Relaxed structures: Ta(110) on Ti-ended Ti2SnC(0001) (211 MAX structure)

The metal film is strained to fit the substrate, and the learned potential PET-MAD placed it. DFT then relaxed the substrate's upper half and the film's two nearest planes, with the rest of the film rigid.

The substrate's slab alone (18 C, 18 Sn and 36 Ti atoms), relaxed in r2SCAN+rVV10:
72
Lattice="4.7342 2.7333 0 -4.7342 13.6664 0 0 0 32.1356" pbc="T T F"
Sn 0.005 1.819 5.5
Sn -1.573 4.552 5.5
Sn 1.583 4.552 5.5
Sn 0.005 7.286 5.5
Sn -1.573 10.019 5.5
Sn 1.583 10.019 5.5
Sn -3.151 12.752 5.5
Sn 0.005 12.752 5.5
Sn -1.573 15.486 5.5
Ti 1.578 0.911 7.999
Ti 0 3.644 7.999
Ti 3.156 3.644 7.999
Ti -1.578 6.378 7.999
Ti 1.578 6.378 7.999
Ti -3.156 9.111 7.999
Ti 0 9.111 7.999
Ti -1.578 11.844 7.999
Ti 0 14.577 7.999
C 0 0 9.098
C 1.578 2.733 9.098
C 0 5.467 9.098
C 3.156 5.467 9.098
C -1.578 8.2 9.098
C 1.578 8.2 9.098
C -3.156 10.933 9.098
C 0 10.933 9.098
C -1.578 13.666 9.098
Ti 0 1.822 10.214
Ti 3.156 1.822 10.214
Ti -1.578 4.555 10.214
Ti 1.578 4.556 10.214
Ti 0 7.289 10.214
Ti -1.578 10.022 10.214
Ti 1.578 10.022 10.214
Ti -3.156 12.755 10.214
Ti 0 12.755 10.214
Sn 1.578 0.911 12.525
Sn 0 3.644 12.525
Sn 3.156 3.644 12.525
Sn -1.578 6.378 12.525
Sn 1.578 6.378 12.525
Sn -3.156 9.111 12.525
Sn 0 9.111 12.525
Sn -1.578 11.844 12.525
Sn 0 14.578 12.525
Ti 0 1.822 14.842
Ti 3.156 1.822 14.842
Ti -1.578 4.555 14.842
Ti 1.578 4.555 14.842
Ti 0 7.288 14.842
Ti -1.578 10.022 14.842
Ti 1.578 10.022 14.842
Ti -3.156 12.755 14.842
Ti 0 12.755 14.842
C 0 0 15.992
C 1.578 2.733 15.992
C 0 5.466 15.992
C 3.156 5.466 15.992
C -1.578 8.2 15.992
C 1.578 8.2 15.992
C -3.156 10.933 15.992
C 0 10.933 15.992
C -1.578 13.666 15.992
Ti 1.578 0.911 17.037
Ti 0 3.644 17.037
Ti 3.156 3.644 17.037
Ti -1.578 6.378 17.037
Ti 1.578 6.377 17.037
Ti -3.156 9.111 17.037
Ti 0 9.111 17.037
Ti -1.578 11.844 17.037
Ti 0 14.577 17.037

The strained film alone (40 Ta atoms), relaxed in r2SCAN+rVV10:
40
Lattice="4.7342 2.7333 0 -4.7342 13.6664 0 0 0 32.1356" pbc="T T F"
Ta 2.245 2.669 19.481
Ta 0.351 4.856 19.481
Ta 3.665 5.129 19.481
Ta -1.543 7.043 19.481
Ta 1.771 7.316 19.481
Ta -0.122 9.503 19.481
Ta -2.016 11.689 19.481
Ta 1.298 11.963 19.481
Ta -3.91 13.876 19.481
Ta -0.596 14.149 19.481
Ta 0.586 2.531 21.689
Ta 3.9 2.804 21.689
Ta -1.308 4.718 21.689
Ta 2.006 4.991 21.689
Ta 0.112 7.178 21.689
Ta -1.781 9.364 21.689
Ta 1.533 9.638 21.689
Ta -3.675 11.551 21.689
Ta -0.361 11.824 21.689
Ta -2.255 14.011 21.689
Ta 2.243 2.666 23.977
Ta 0.35 4.853 23.977
Ta 3.663 5.126 23.977
Ta -1.544 7.039 23.977
Ta 1.77 7.312 23.977
Ta -0.124 9.499 23.977
Ta -2.018 11.686 23.977
Ta 1.296 11.959 23.977
Ta -3.911 13.872 23.977
Ta -0.597 14.146 23.977
Ta 0.586 2.529 26.308
Ta 3.9 2.802 26.308
Ta -1.307 4.716 26.308
Ta 2.006 4.989 26.308
Ta 0.113 7.176 26.308
Ta -1.781 9.362 26.308
Ta 1.533 9.636 26.308
Ta -3.675 11.549 26.308
Ta -0.361 11.822 26.308
Ta -2.254 14.009 26.308
